Relaxed surfaces of Ni2AlSi3 (Pn-3m)

Miller indices refer to the conventional cell with roughly a = 5.4 Å. A slab's termination, or an adsorbate's site, needn't be the most stable one. Unless it was free, the lattice is the bulk crystal's, which may come from another functional.

A (111) slab (8 Al, 16 Ni and 24 Si atoms), relaxed in r2SCAN:
48
Lattice="7.6602 0 0 3.8301 6.6339 0 0 0 24.9254" pbc="T T F"
Al 3.83 2.211 7.035
Si 7.66 2.21 7.142
Si 5.744 5.529 7.142
Si 9.576 5.529 7.142
Ni 0 0 7.695
Ni 3.83 0.002 7.832
Ni 1.917 3.316 7.832
Ni 5.743 3.316 7.832
Si 1.91 1.102 8.524
Si 5.751 1.102 8.524
Si 3.83 4.429 8.524
Al 7.66 4.423 8.562
Al 0 0 10.067
Si 3.83 0.006 10.137
Si 1.92 3.314 10.137
Si 5.74 3.314 10.137
Ni 1.906 1.101 10.904
Ni 5.754 1.101 10.904
Ni 3.83 4.433 10.904
Ni 7.66 4.423 10.923
Al 3.83 2.211 11.664
Si 7.66 2.206 11.681
Si 5.74 5.531 11.681
Si 9.58 5.531 11.681
Si 1.91 1.103 13.244
Si 5.75 1.103 13.244
Si 3.83 4.428 13.244
Al 7.66 4.423 13.261
Ni 3.83 2.211 14.002
Ni 7.66 2.201 14.022
Ni 5.736 5.533 14.022
Ni 9.584 5.533 14.022
Si 5.75 3.32 14.788
Si 9.57 3.32 14.788
Si 7.66 6.628 14.788
Al 0 0 14.858
Al 3.83 2.211 16.364
Si 7.66 2.205 16.401
Si 5.74 5.531 16.401
Si 9.581 5.531 16.401
Ni 5.747 3.318 17.094
Ni 9.573 3.318 17.094
Ni 7.66 6.632 17.094
Ni 0 0 17.231
Si 1.914 1.105 17.783
Si 5.746 1.105 17.783
Si 3.83 4.424 17.783
Al 7.66 4.423 17.89

A (110) slab (6 Al, 12 Ni and 18 Si atoms), relaxed in r2SCAN with the first 12 atoms held:
36
Lattice="5.4166 0 0 0 7.6602 0 0 0 23.5552" pbc="T T F"
Si 0 0 10.82
Al 2.708 0 10.82
Ni 4.062 1.915 10.82
Al 0 3.83 10.82
Si 2.708 3.83 10.82
Ni 4.062 5.745 10.82
Ni 1.354 0 12.735
Si 0 1.915 12.735
Si 2.708 1.915 12.735
Ni 1.354 3.83 12.735
Si 0 5.745 12.735
Si 2.708 5.745 12.735
Al 0.117 0 6.869
Al 2.591 3.83 6.869
Si 2.711 0 6.969
Si 5.414 3.83 6.969
Ni 4.062 1.915 7.089
Ni 4.062 5.745 7.089
Ni 1.315 0 8.943
Si 0.023 1.946 8.88
Si 2.685 1.884 8.88
Ni 1.394 3.83 8.943
Si 0.023 5.714 8.88
Si 2.685 5.776 8.88
Ni 4.062 1.915 14.575
Ni 4.062 5.745 14.575
Al 0.027 0 14.725
Si 2.72 0 14.709
Al 2.682 3.83 14.725
Si 5.405 3.83 14.709
Ni 1.416 0 16.604
Si 2.811 1.92 16.585
Si 5.314 1.91 16.585
Ni 1.292 3.83 16.604
Si 2.811 5.74 16.585
Si 5.314 5.75 16.585

A (221) slab (12 Al, 24 Ni and 36 Si atoms), relaxed in r2SCAN with the first 28 atoms held:
72
Lattice="7.6602 0 0 3.8301 11.4903 0 0 0 24.8131" pbc="T T F"
Si 3.83 1.277 10.601
Al 7.66 1.277 10.601
Si 5.745 7.022 10.601
Si 9.575 7.022 10.601
Ni 1.915 2.553 11.052
Ni 5.745 2.553 11.052
Al 3.83 3.83 11.504
Si 7.66 3.83 11.504
Si 5.745 9.575 11.504
Si 9.575 9.575 11.504
Ni 3.83 10.852 11.955
Ni 7.66 10.852 11.955
Si 1.915 0.638 12.407
Si 5.745 0.638 12.407
Si 3.83 6.383 12.407
Al 7.66 6.383 12.407
Ni 5.745 7.66 12.858
Ni 9.575 7.66 12.858
Si 1.915 3.192 13.309
Si 5.745 3.192 13.309
Al 3.83 8.937 13.309
Si 7.66 8.937 13.309
Ni 3.83 4.468 13.761
Ni 7.66 4.468 13.761
Si 0 0 14.212
Al 3.83 0 14.212
Si 1.915 5.745 14.212
Si 5.745 5.745 14.212
Al 3.83 2.608 7.096
Si 7.66 2.632 7.193
Ni 1.894 3.849 7.591
Ni 5.767 3.849 7.591
Al 7.66 5.294 7.826
Si 3.83 5.142 7.893
Si 5.74 10.883 8.027
Si 9.58 10.883 8.027
Ni 7.66 0.61 8.299
Ni 3.83 0.656 8.391
Al 3.83 7.602 8.616
Si 1.894 1.894 8.776
Si 5.766 1.894 8.776
Si 7.66 7.659 8.808
Ni 5.723 8.915 9.272
Ni 9.597 8.915 9.272
Si 1.941 4.503 9.727
Si 5.719 4.503 9.727
Si 3.83 10.183 9.668
Al 7.66 10.177 9.678
Ni 7.66 5.726 10.189
Ni 3.83 5.771 10.211
Ni 1.914 1.287 14.574
Ni 5.746 1.287 14.574
Si 3.83 2.509 15.111
Al 7.66 2.525 15.133
Si 5.74 8.327 15.158
Si 9.58 8.327 15.158
Ni 3.83 9.64 15.649
Ni 7.66 9.604 15.576
Si 5.75 10.916 16.049
Si 9.57 10.916 16.049
Al 3.83 5.045 16.072
Si 7.66 5.073 16.066
Ni 5.749 6.342 16.419
Ni 9.571 6.342 16.419
Si 3.83 7.619 16.765
Si 1.902 1.789 16.888
Si 5.758 1.789 16.888
Al 7.66 7.649 16.9
Ni 3.83 3.032 17.304
Ni 7.66 3.123 17.352
Si 1.905 4.334 17.63
Si 5.755 4.334 17.63

A (100) slab (4 Al, 8 Ni and 12 Si atoms), relaxed in r2SCAN:
24
Lattice="5.4166 0 0 0 5.4166 0 0 0 24.8131" pbc="T T F"
Ni 1.438 3.979 7.259
Al 5.332 0.085 8.212
Si 2.696 0.029 8.349
Si 5.388 2.72 8.349
Si 2.814 2.602 8.352
Ni 1.322 1.347 9.734
Ni 4.07 4.094 9.734
Si 0.001 2.736 11.048
Al 2.692 2.725 11.044
Si 2.68 5.415 11.048
Si 0.006 5.411 11.051
Ni 4.06 1.357 12.372
Ni 1.352 4.065 12.442
Si 2.709 0.028 13.766
Al 5.4 0.017 13.769
Si 2.714 2.703 13.762
Si 5.389 2.707 13.766
Ni 1.362 1.386 15.079
Ni 4.03 4.055 15.079
Si 2.68 0.012 16.465
Si 5.405 2.737 16.465
Si 0.106 5.311 16.461
Al 2.623 2.793 16.601
Ni 4.146 1.271 17.554
